Relaxed surfaces of CoSbTe (Pca21)

Miller indices refer to the conventional cell with roughly a = 6.3 Å, b = 6.2 Å, c = 6.2 Å. A slab's termination, or an adsorbate's site, needn't be the most stable one. Unless it was free, the lattice is the bulk crystal's, which may come from another functional.

A (010) slab (8 Co, 8 Sb and 8 Te atoms), relaxed in r2SCAN:
24
Lattice="6.2462 0 0 0 6.2486 0 0 0 25.255" pbc="T T F"
Te 5.265 0.863 7.166
Te 2.142 2.261 7.166
Co 3.095 0.07 8.11
Co 6.219 3.054 8.11
Sb 3.897 3.957 8.692
Sb 0.774 5.416 8.692
Sb 4.047 0.847 10.258
Sb 0.924 2.278 10.258
Co 3.177 3.131 11.055
Co 0.053 6.242 11.055
Te 5.504 3.919 11.845
Te 2.381 5.454 11.845
Te 5.504 0.795 13.41
Te 2.381 2.33 13.41
Co 3.177 0.007 14.2
Co 0.053 3.118 14.2
Sb 4.047 3.971 14.997
Sb 0.924 5.402 14.997
Sb 3.897 0.833 16.563
Sb 0.774 2.292 16.563
Co 3.095 3.194 17.145
Co 6.219 6.178 17.145
Te 5.265 3.988 18.09
Te 2.142 5.385 18.09

A (100) slab (8 Co, 8 Sb and 8 Te atoms), relaxed in r2SCAN:
24
Lattice="6.2462 0 0 0 6.2566 0 0 0 25.313" pbc="T T F"
Te 2.232 2.517 7.186
Sb 0.974 5.732 7.298
Co 0.039 1.593 8.163
Co 3.054 4.67 8.182
Te 5.425 3.917 8.642
Sb 3.928 0.765 8.74
Sb 0.838 0.63 10.291
Te 2.303 3.809 10.348
Co 3.106 1.511 11.094
Co 6.224 4.628 11.082
Te 5.423 2.299 11.872
Sb 3.93 5.468 11.919
Te 2.3 2.299 13.441
Sb 0.807 5.468 13.394
Co 6.229 1.511 14.219
Co 3.101 4.628 14.231
Sb 3.961 0.63 15.022
Te 5.426 3.809 14.965
Sb 0.805 0.765 16.573
Te 2.302 3.917 16.671
Co 3.162 1.593 17.15
Co 6.177 4.67 17.131
Sb 4.097 5.732 18.015
Te 5.355 2.517 18.126

A (001) slab (8 Co, 8 Sb and 8 Te atoms), relaxed in r2SCAN with the first 12 atoms held:
24
Lattice="6.2486 0 0 0 6.2566 0 0 0 25.2754" pbc="T T F"
Te 3.92 2.359 10.263
Te 0.796 3.897 10.263
Co 0.001 1.564 11.062
Co 3.125 4.693 11.062
Sb 2.294 0.728 11.889
Sb 5.419 5.528 11.889
Te 5.452 2.359 13.386
Te 2.328 3.897 13.386
Co 3.124 1.564 14.185
Co -0.001 4.693 14.185
Sb 0.83 0.728 15.012
Sb 3.954 5.528 15.012
Te 5.268 2.418 7.129
Te 2.144 3.838 7.129
Co 3.084 1.633 8.084
Co 6.208 4.624 8.084
Sb 0.753 0.743 8.696
Sb 3.877 5.513 8.696
Te 3.77 2.367 16.635
Te 0.646 3.889 16.635
Co 6.099 1.538 17.113
Co 2.975 4.719 17.113
Sb 1.945 0.583 18.007
Sb 5.07 5.674 18.007
